Relaxed structures: Fm-3m Xe(100) on P63mc CdSe(10-10)

5 cells of Xe(100) on 3 of CdSe(10-10), with [011] along [1-210]; the film is strained by +0.0% and −2.3% in the plane and +1.9% along its normal. The learned potential PET-MAD placed the film on the substrate, for up to three pairs of terminations. DFT then relaxed up to 6 Å on each side of the interface, with the rest of the substrate held and the rest of the film rigid, and the same atoms of each slab alone.

The interface (Cd36Se36Xe30), relaxed in r2SCAN+rVV10:
102
Lattice="4.3285 0 0 0 21.146 0 0 0 53.76" pbc="T T F"
Se 2.163 4.154 7.133
Se 2.163 11.203 7.133
Se 2.163 18.252 7.133
Cd 2.167 6.535 7.97
Cd 2.167 13.584 7.97
Cd 2.167 20.633 7.97
Cd 0 3.524 8.482
Cd 0 10.572 8.482
Cd 0 17.621 8.482
Se 0.001 0.805 8.601
Se 0.001 7.853 8.601
Se 0.001 14.902 8.601
Se 4.328 4.354 11.036
Se 4.328 11.402 11.036
Se 4.328 18.451 11.036
Cd 0.001 7.003 11.121
Cd 0.001 14.052 11.121
Cd 0.001 21.1 11.121
Se 2.164 0.87 12.313
Cd 2.164 3.523 12.313
Se 2.164 7.919 12.313
Cd 2.164 10.571 12.313
Se 2.164 14.967 12.313
Cd 2.164 17.62 12.313
Cd 2.164 -0.002 14.812
Se 2.164 4.394 14.812
Cd 2.164 7.047 14.812
Se 2.164 11.443 14.812
Cd 2.164 14.096 14.812
Se 2.164 18.492 14.812
Se 0 0.87 16.062
Cd 0 3.523 16.062
Se 0 7.919 16.062
Cd 0 10.571 16.062
Se 0 14.967 16.062
Cd 0 17.62 16.062
Cd 0 -0.002 18.561
Se 0 4.394 18.561
Cd 0 7.047 18.561
Se 0 11.443 18.561
Cd 0 14.096 18.561
Se 0 18.492 18.561
Se 2.164 0.87 19.811
Cd 2.164 3.523 19.811
Se 2.164 7.919 19.811
Cd 2.164 10.571 19.811
Se 2.164 14.967 19.811
Cd 2.164 17.62 19.811
Cd 2.164 -0.002 22.309
Se 2.164 4.394 22.309
Cd 2.164 7.047 22.309
Se 2.164 11.443 22.309
Cd 2.164 14.096 22.309
Se 2.164 18.492 22.309
Cd 0 3.478 23.508
Cd 0 10.533 23.508
Cd 0 17.585 23.514
Se 0 0.826 23.594
Se 0 7.882 23.572
Se 0 14.933 23.58
Se 4.328 4.325 26.038
Se 0 11.377 26.034
Se 0 18.431 26.045
Cd 0 7.046 26.119
Cd 4.328 14.093 26.129
Cd 4.327 0.006 26.157
Cd 2.164 3.017 26.68
Cd 2.164 10.069 26.682
Cd 2.164 17.119 26.681
Se 2.163 0.63 27.508
Se 2.164 7.665 27.46
Se 2.164 14.72 27.473
Xe 2.14 11.356 30.08
Xe 4.298 19.549 30.358
Xe 4.304 2.945 30.451
Xe 4.31 7.295 30.846
Xe 4.284 15.249 30.859
Xe 2.133 0.703 33.684
Xe 2.168 4.942 33.814
Xe 2.177 17.636 33.79
Xe 2.15 9.208 33.935
Xe 2.176 13.378 33.976
Xe 0.002 2.836 36.98
Xe 0.002 7.065 36.98
Xe 0.002 11.294 36.98
Xe 0.002 15.524 36.98
Xe 0.002 19.753 36.98
Xe 2.166 0.721 40.099
Xe 2.166 4.951 40.099
Xe 2.166 9.18 40.099
Xe 2.166 13.409 40.099
Xe 2.166 17.638 40.099
Xe 4.318 2.823 43.32
Xe 4.318 7.052 43.32
Xe 4.318 11.282 43.32
Xe 4.318 15.511 43.32
Xe 4.318 19.74 43.32
Xe 2.142 0.731 46.536
Xe 2.142 4.96 46.536
Xe 2.142 9.19 46.536
Xe 2.142 13.419 46.536
Xe 2.142 17.648 46.536

The strained slab of Fm-3m Xe(100) alone (Xe30), relaxed in r2SCAN+rVV10:
30
Lattice="4.3285 0 0 0 21.146 0 0 0 30.24" pbc="T T F"
Xe 4.313 2.837 7.14
Xe 4.313 7.068 7.14
Xe 4.313 11.296 7.14
Xe 4.313 15.526 7.14
Xe 4.313 19.756 7.14
Xe 2.161 0.718 10.354
Xe 2.161 4.945 10.354
Xe 2.161 9.177 10.354
Xe 2.161 13.404 10.354
Xe 2.161 17.634 10.354
Xe 0.008 2.84 13.544
Xe 0.008 7.069 13.544
Xe 0.008 11.298 13.544
Xe 0.008 15.527 13.544
Xe 0.008 19.756 13.544
Xe 2.172 0.725 16.663
Xe 2.172 4.954 16.663
Xe 2.172 9.183 16.663
Xe 2.172 13.413 16.663
Xe 2.172 17.642 16.663
Xe 4.324 2.827 19.885
Xe 4.324 7.056 19.885
Xe 4.324 11.285 19.885
Xe 4.324 15.514 19.885
Xe 4.324 19.744 19.885
Xe 2.148 0.734 23.1
Xe 2.148 4.964 23.1
Xe 2.148 9.193 23.1
Xe 2.148 13.422 23.1
Xe 2.148 17.651 23.1
